Relaxed surfaces of Ba2YInO5 (Ima2)

Miller indices refer to the conventional cell with roughly a = 16.9 Å, b = 6.3 Å, c = 6.2 Å. A slab's termination, or an adsorbate's site, needn't be the most stable one. Unless it was free, the lattice is the bulk crystal's, which may come from another functional.

A (010) slab (16 Ba, 8 In, 40 O and 8 Y atoms), relaxed in r2SCAN:
72
Lattice="6.1776 0 0 0 16.4235 0 0 0 28.4672" pbc="T T F"
O 2.063 8.218 8.46
O 2.063 16.417 8.46
O 2.286 12.318 8.689
O 5.851 2.232 9.136
O 5.851 5.98 9.136
In 0.37 12.318 9.154
Y 0.198 0.093 9.465
Ba 3.19 1.881 9.465
Ba 3.19 6.33 9.465
Y 0.198 8.119 9.465
Ba 3.201 10.141 9.544
Ba 3.201 14.494 9.544
O 5.906 10.469 9.659
O 5.906 14.167 9.659
In 0.043 4.106 9.818
O 2.037 4.106 10.467
O 4.533 0.127 10.958
O 4.533 8.085 10.958
O 1.325 0.254 11.245
O 1.325 7.958 11.245
O 5.148 4.106 11.647
O 2.787 10.52 12.201
O 2.787 14.115 12.201
In 3.143 4.106 12.251
Ba 6.143 10.01 12.506
Ba 6.143 14.625 12.506
Y 3.029 8.244 12.642
Y 3.029 16.391 12.642
Ba 6.084 1.857 12.751
Ba 6.084 6.355 12.751
O 2.917 2.265 13.074
O 2.917 5.946 13.074
In 3.154 12.318 13.077
O 5.21 12.318 13.553
O 4.674 8.462 14.115
O 4.674 16.174 14.115
O 1.585 8.462 14.352
O 1.585 16.174 14.352
O 2.122 12.318 14.914
O 6.006 2.265 15.393
O 6.006 5.946 15.393
In 0.065 12.318 15.39
Ba 2.995 1.857 15.716
Ba 2.995 6.355 15.716
Y 6.117 8.244 15.826
Y 6.117 16.391 15.826
Ba 3.054 10.01 15.961
Ba 3.054 14.625 15.961
In 0.054 4.106 16.216
O 5.876 10.52 16.266
O 5.876 14.115 16.266
O 2.06 4.106 16.82
O 4.413 0.254 17.222
O 4.413 7.958 17.222
O 1.444 0.127 17.509
O 1.444 8.085 17.509
O 5.126 4.106 18
In 3.132 4.106 18.649
O 2.817 10.469 18.808
O 2.817 14.167 18.808
Ba 0.112 10.141 18.923
Ba 0.112 14.494 18.923
Y 3.287 0.093 19.003
Ba 0.101 1.881 19.002
Ba 0.101 6.33 19.002
Y 3.287 8.119 19.003
O 2.762 2.232 19.331
O 2.762 5.98 19.331
In 3.459 12.318 19.313
O 5.375 12.318 19.778
O 5.152 8.218 20.008
O 5.152 16.417 20.008

A (010) slab (16 Ba, 8 In, 40 O and 8 Y atoms), relaxed in r2SCAN with the first 24 atoms held:
72
Lattice="6.1776 0 0 0 16.4235 0 0 0 29.4342" pbc="T T F"
O 2.175 4.106 12.493
O 1.548 0.219 13.091
O 1.548 7.993 13.091
O 4.637 0.219 13.159
O 4.637 7.993 13.159
O 5.264 4.106 13.757
In 3.231 4.106 14.312
O 2.903 10.504 14.267
O 2.903 14.131 14.267
Ba 0.014 10.034 14.611
Ba 0.014 14.601 14.611
Y 3.065 0 14.717
Y 3.065 8.212 14.717
Ba 0.014 1.822 14.823
Ba 0.014 6.39 14.823
In 3.231 12.318 15.123
O 2.903 2.293 15.167
O 2.903 5.919 15.167
O 5.264 12.318 15.677
O 1.548 8.43 16.343
O 4.637 8.43 16.275
O 1.548 16.205 16.343
O 4.637 16.205 16.275
O 2.175 12.318 16.941
O 2.843 10.4 7.981
O 2.843 14.235 7.981
Y 3.136 8.383 8.505
Y 3.136 16.253 8.505
Ba 0.162 10.141 8.709
In 3.203 12.318 8.694
Ba 0.162 14.494 8.709
O 5.183 12.318 9.385
O 4.679 8.53 9.814
O 4.679 16.106 9.814
O 1.688 8.358 9.956
O 1.688 16.277 9.956
O 2.044 12.318 10.444
O 5.837 2.291 11.223
O 5.837 5.921 11.223
In 0.1 12.318 11.274
Y 0.002 0.174 11.552
Y 0.002 8.037 11.552
Ba 3.184 1.866 11.696
Ba 3.184 6.346 11.696
Ba 3.101 10.077 11.796
O 6.057 10.39 11.752
O 6.057 14.245 11.752
Ba 3.101 14.559 11.796
In 0.122 4.106 11.968
O 5.981 2.329 17.309
O 5.981 5.883 17.309
In 0.14 12.318 17.54
Y 6.159 8.278 17.916
Y 6.159 16.358 17.916
Ba 3.126 1.893 17.964
Ba 3.126 6.319 17.964
O 5.879 10.483 18.187
O 5.879 14.153 18.187
In 0.085 4.106 18.298
Ba 3.138 9.836 18.342
Ba 3.138 14.799 18.342
O 2.094 4.106 18.859
O 1.568 0.293 19.338
O 1.568 7.918 19.338
O 4.618 0.334 19.371
O 4.618 7.878 19.371
O 5.158 4.106 20.101
In 3.107 4.106 20.766
Ba 0.118 1.58 21.001
Ba 0.118 6.631 21.001
O 2.485 2.359 21.513
O 2.485 5.852 21.513

A (011) slab (12 Ba, 6 In, 30 O and 6 Y atoms), relaxed in r2SCAN with the first 18 atoms held:
54
Lattice="8.8716 0 0 -4.4358 8.2118 0 0 0 27.4146" pbc="T T F"
O 6.796 2.293 12.334
O -2.076 5.919 12.334
In 2.163 4.106 12.6
Y 2.57 0 12.763
Y 7.006 0 12.763
O 0.357 0.219 12.806
O 0.357 7.993 12.806
O 3.005 2.293 12.96
O 3.005 5.919 12.96
In -1.69 4.106 13.164
O 0.35 4.106 13.673
Ba 4.753 1.822 14.934
Ba 4.753 6.39 14.934
O 7.029 0.219 14.976
O 6.164 4.106 15.01
O -1.842 7.993 14.976
Ba 0.469 1.822 15.081
Ba 0.469 6.39 15.081
O 2.192 2.209 8.334
O 2.192 6.003 8.334
Y 2.466 0.073 8.364
In 6.444 4.106 8.434
Y 2.466 8.138 8.364
O 4.682 0.123 8.547
O -4.19 8.089 8.547
O 7.049 2.251 8.615
O -1.823 5.96 8.615
In 2.584 4.106 8.745
O 4.606 4.106 9.358
Ba 0.216 1.836 10.332
Ba 0.216 6.375 10.332
Ba 4.757 1.786 10.538
Ba 4.757 6.426 10.538
O 2.486 0.139 10.556
O 2.486 8.073 10.556
O 1.546 4.106 10.655
O 2.459 2.224 17.008
In -2.166 4.106 17.013
O 2.459 5.987 17.008
Y 7.125 0.091 17.183
Y -1.746 8.12 17.183
O 4.9 0.251 17.33
O -3.971 7.961 17.33
O 7.581 2.321 17.488
O -1.291 5.89 17.488
In 2.89 4.106 17.677
O 4.945 4.106 18.213
Ba 0.665 1.919 19.219
Ba 0.665 6.293 19.219
Ba 4.823 1.659 19.369
Ba 4.823 6.553 19.369
O 2.622 0.176 19.473
O 1.9 4.106 19.496
O 2.622 8.035 19.473

A (110) slab (16 Ba, 8 In, 40 O and 8 Y atoms), relaxed in r2SCAN with the first 26 atoms held:
72
Lattice="9.3332 0 0 -4.0889 11.6589 0 0 0 27.6736" pbc="T T F"
In 4.671 4.761 11.975
In 2.627 10.59 11.975
O 6.45 5.732 12.116
O 4.405 11.561 12.116
O 0.278 5.003 12.242
O -1.767 10.833 12.242
O 1.323 2.096 12.305
O -0.721 7.926 12.305
Ba 3.816 1.323 13.277
Ba 1.772 7.153 13.277
O 3.259 4.613 13.427
O 1.215 10.442 13.427
Y 1.142 3.699 13.837
Y -0.903 9.528 13.837
O -1.082 3.09 14.246
O -3.127 8.92 14.246
Ba 0.537 0.173 14.397
Ba -1.507 6.003 14.397
O 2.001 2.334 15.369
O 1.002 5.257 15.432
O -0.043 8.164 15.369
O -1.042 11.087 15.432
O 5.06 1.971 15.557
O 3.016 7.801 15.557
In 7.056 2.324 15.699
In 5.011 8.153 15.699
Y 5.939 8.648 8.202
O 5.938 2.17 8.268
O 3.942 8.193 8.278
Ba 7.642 0.31 8.426
Ba 6.05 4.682 8.704
O -2.392 7.32 9.369
O -3.123 10.208 9.464
O -0.232 1.617 9.625
O 2.798 1.254 9.743
O -1.15 4.441 9.666
In 4.757 1.538 9.774
O 0.836 7.242 9.778
In 2.848 7.35 9.791
Ba 1.425 3.691 10.014
O 3.734 5.478 10.205
Ba -0.351 9.64 10.272
O 1.666 11.369 10.261
Y 1.087 0.389 10.832
Y -0.883 6.24 10.807
O 5.17 2.802 11.416
O 3.157 8.585 11.5
Ba 7.819 2.716 11.659
Ba 5.768 8.494 11.769
Ba 3.839 4.564 15.906
Ba 1.825 10.376 16.014
O 5.818 6.239 16.129
O 7.915 0.517 16.324
Y 3.247 1.148 16.854
Y 1.145 6.946 16.867
Ba 0.582 3.475 17.394
O 5.356 9.369 17.396
O 7.263 3.495 17.467
Ba -1.101 9.339 17.654
In 6.785 5.533 17.874
O -0.789 6.489 17.865
In 5 11.389 17.918
O 1.331 0.954 17.971
O 0.453 11.502 17.979
O 1.479 8.704 18.071
O 2.344 5.5 18.211
O 3.854 2.9 18.313
Ba 6.082 1.309 18.972
Ba 3.522 8.577 19.194
O 5.357 5.677 19.338
O 3.675 11.095 19.414
Y 3.633 4.551 19.459

A (211) slab (12 Ba, 6 In, 30 O and 6 Y atoms), relaxed in r2SCAN with the first 18 atoms held:
54
Lattice="8.8716 0 0 -0.1342 9.3323 0 0 0 26.654" pbc="T T F"
O 4.39 8.074 11.801
O 1.325 3.607 11.893
Y 2.167 8.287 11.867
Y 6.603 8.287 11.867
O -0.046 8.459 12.009
O 6.527 1.176 12.579
Ba 8.786 5.652 12.911
Ba 4.502 5.583 13.041
O 2.737 0.879 13.13
In 1.895 2.645 13.674
O 2.191 7.043 13.711
O 6.627 7.428 13.918
In 6.913 2.377 14.171
O 6.527 4.367 14.301
O 0.081 2.136 14.618
Ba 4.35 8.859 14.643
Ba 0.066 8.789 14.772
O 2.737 4.07 14.853
O 8.844 0.605 7.928
O 4.437 0.772 7.908
Y 2.172 1.21 8.131
Y 6.655 1.158 8.132
O 6.237 6.193 8.28
O 1.87 3.099 8.91
Ba 8.466 7.419 9.049
Ba 4.318 7.668 9.059
O 6.75 2.812 9.458
In 6.171 4.78 9.721
O 6.493 9.132 9.746
O 2.297 0.245 9.985
In 2.322 4.519 10.265
O 1.883 6.503 10.305
O 4.349 4.316 10.709
Ba 8.831 1.637 10.791
Ba 4.518 1.641 10.932
O 6.997 6.119 11.11
O 5.897 1.509 15.798
O 0.063 6.15 15.762
Y 2.275 6.093 15.767
Y 6.722 6.088 15.774
O 4.471 6.339 15.854
O 2.057 8.417 16.557
Ba 4.543 3.577 16.777
O 6.821 7.864 17.083
Ba 0.191 3.348 17.235
In 6.6 0.49 17.527
In 2.798 0.589 17.72
O 6.585 4.929 17.676
O 2.511 2.496 17.866
O 2.235 5.755 17.932
O 8.503 0.955 17.985
Ba 0.15 7.211 18.224
O 4.703 0.064 18.324
Ba 4.623 6.746 18.4
